Relaxed crystal structures

Mg5Sn2 (Ibam), relaxed in r2SCAN:
{"group": "Ibam", "cell": {"a": 7.305, "b": 14.079, "c": 6.277}, "sites": [["Mg", "4a", 0, 0, 0.25], ["Mg", "8g", 0, 0.229, 0.25], ["Mg", "8j", 0.1716, 0.4091, 0], ["Sn", "8j", 0.227, 0.6227, 0]]}

Y2Mg7Sn (P4/mmm), relaxed in r2SCAN:
{"group": "P4/mmm", "cell": {"a": 4.599, "c": 23.186}, "sites": [["Y", "2f", 0, 0.5, 0], ["Y", "2h", 0.5, 0.5, 0.1203], ["Sn", "2g", 0, 0, 0.1024], ["Mg", "4i", 0, 0.5, 0.2228], ["Mg", "2g", 0, 0, 0.317], ["Mg", "2h", 0.5, 0.5, 0.3132], ["Mg", "4i", 0, 0.5, 0.4073], ["Mg", "1b", 0, 0, 0.5], ["Mg", "1d", 0.5, 0.5, 0.5]]}

Sc2Mg7Sn (P4/mmm), relaxed in r2SCAN:
{"group": "P4/mmm", "cell": {"a": 4.463, "c": 22.764}, "sites": [["Sc", "2f", 0, 0.5, 0], ["Sc", "2h", 0.5, 0.5, 0.1033], ["Sn", "2g", 0, 0, 0.0975], ["Mg", "4i", 0, 0.5, 0.203], ["Mg", "2g", 0, 0, 0.3037], ["Mg", "2h", 0.5, 0.5, 0.2995], ["Mg", "4i", 0, 0.5, 0.4008], ["Mg", "1b", 0, 0, 0.5], ["Mg", "1d", 0.5, 0.5, 0.5]]}

Sc2Mg7Sn (P4/mmm), relaxed in BEEF-vdW:
{"group": "P4/mmm", "cell": {"a": 4.455, "c": 23.311}, "sites": [["Sc", "2f", 0, 0.5, 0], ["Sc", "2h", 0.5, 0.5, 0.1048], ["Sn", "2g", 0, 0, 0.0951], ["Mg", "4i", 0, 0.5, 0.2042], ["Mg", "2g", 0, 0, 0.304], ["Mg", "2h", 0.5, 0.5, 0.3008], ["Mg", "4i", 0, 0.5, 0.4011], ["Mg", "1b", 0, 0, 0.5], ["Mg", "1d", 0.5, 0.5, 0.5]]}

Lu2Mg7Sn (P4/mmm), relaxed in r2SCAN:
{"group": "P4/mmm", "cell": {"a": 4.52, "c": 23.198}, "sites": [["Lu", "2f", 0, 0.5, 0], ["Lu", "2h", 0.5, 0.5, 0.1129], ["Sn", "2g", 0, 0, 0.0996], ["Mg", "4i", 0, 0.5, 0.2144], ["Mg", "2g", 0, 0, 0.3112], ["Mg", "2h", 0.5, 0.5, 0.3075], ["Mg", "4i", 0, 0.5, 0.4045], ["Mg", "1b", 0, 0, 0.5], ["Mg", "1d", 0.5, 0.5, 0.5]]}

LuH (Fm-3m), relaxed in r2SCAN:
{"group": "Fm-3m", "cell": {"a": 4.761}, "sites": [["Lu", "4a", 0, 0, 0], ["H", "4b", 0.5, 0.5, 0.5]]}

YH (Fm-3m), relaxed in r2SCAN:
{"group": "Fm-3m", "cell": {"a": 4.945}, "sites": [["Y", "4a", 0, 0, 0], ["H", "4b", 0.5, 0.5, 0.5]]}

YScMg7Sn (P4/mmm), relaxed in r2SCAN:
{"group": "P4/mmm", "cell": {"a": 4.521, "c": 23.252}, "sites": [["Sc", "2f", 0, 0.5, 0], ["Y", "2h", 0.5, 0.5, 0.1117], ["Sn", "2g", 0, 0, 0.0935], ["Mg", "4i", 0, 0.5, 0.216], ["Mg", "2g", 0, 0, 0.312], ["Mg", "2h", 0.5, 0.5, 0.3084], ["Mg", "4i", 0, 0.5, 0.405], ["Mg", "1b", 0, 0, 0.5], ["Mg", "1d", 0.5, 0.5, 0.5]]}

CaScMg7Sn (P4/mmm), relaxed in r2SCAN:
{"group": "P4/mmm", "cell": {"a": 4.577, "c": 23.216}, "sites": [["Sc", "2f", 0, 0.5, 0], ["Ca", "2h", 0.5, 0.5, 0.1118], ["Sn", "2g", 0, 0, 0.0911], ["Mg", "4i", 0, 0.5, 0.2189], ["Mg", "2g", 0, 0, 0.3134], ["Mg", "2h", 0.5, 0.5, 0.3106], ["Mg", "4i", 0, 0.5, 0.4058], ["Mg", "1b", 0, 0, 0.5], ["Mg", "1d", 0.5, 0.5, 0.5]]}

LaMgSn (Pnma), relaxed in r2SCAN:
{"group": "Pnma", "cell": {"a": 7.967, "b": 4.681, "c": 9.135}, "sites": [["La", "4c", 0.0169, 0.25, 0.678], ["Mg", "4c", 0.1537, 0.25, 0.0658], ["Sn", "4c", 0.279, 0.25, 0.3846]]}

CaScMg7Sn (P4/nmm), relaxed in r2SCAN:
{"group": "P4/nmm", "origin": 1, "cell": {"a": 4.622, "c": 22.966}, "sites": [["Sc", "2a", 0, 0, 0], ["Sn", "2c", 0, 0.5, 0.0871], ["Ca", "2c", 0, 0.5, 0.8859], ["Mg", "4f", 0, 0, 0.2227], ["Mg", "2c", 0, 0.5, 0.3158], ["Mg", "2c", 0, 0.5, 0.6868], ["Mg", "4f", 0, 0, 0.407], ["Mg", "2c", 0, 0.5, 0.4996]]}

CaScMg7Sn (Cmcm), relaxed in r2SCAN:
{"group": "Cmcm", "cell": {"a": 4.622, "b": 45.867, "c": 4.587}, "sites": [["Sn", "4c", 0, 0.2053, 0.25], ["Ca", "4c", 0, 0.2772, 0.25], ["Sc", "4c", 0, 0.8361, 0.25], ["Mg", "4c", 0, 0.6637, 0.25], ["Mg", "4c", 0, 0.1147, 0.25], ["Mg", "4c", 0, 0.3835, 0.25], ["Mg", "4c", 0, 0.9297, 0.25], ["Mg", "4c", 0, 0.5684, 0.25], ["Mg", "4c", 0, 0.0236, 0.25], ["Mg", "4c", 0, 0.4772, 0.25]]}

CaScMg7Sn (Amm2), relaxed in r2SCAN:
{"group": "Amm2", "cell": {"a": 4.564, "b": 4.563, "c": 46.82}, "sites": [["Sn", "2a", 0, 0, 0.2053], ["Sn", "2b", 0.5, 0, 0.7928], ["Ca", "2a", 0, 0, 0.2762], ["Ca", "2b", 0.5, 0, 0.7227], ["Sc", "2b", 0.5, 0, 0.1627], ["Sc", "2a", 0, 0, 0.6631], ["Mg", "2a", 0, 0, 0.8334], ["Mg", "2b", 0.5, 0, 0.3335], ["Mg", "2a", 0, 0, 0.1133], ["Mg", "2b", 0.5, 0, 0.8822], ["Mg", "2a", 0, 0, 0.3806], ["Mg", "2b", 0.5, 0, 0.6142], ["Mg", "2a", 0, 0, 0.9285], ["Mg", "2b", 0.5, 0, 0.0676], ["Mg", "2a", 0, 0, 0.5673], ["Mg", "2b", 0.5, 0, 0.4285], ["Mg", "2a", 0, 0, 0.0215], ["Mg", "2b", 0.5, 0, 0.9748], ["Mg", "2a", 0, 0, 0.4752], ["Mg", "2b", 0.5, 0, 0.5214]]}
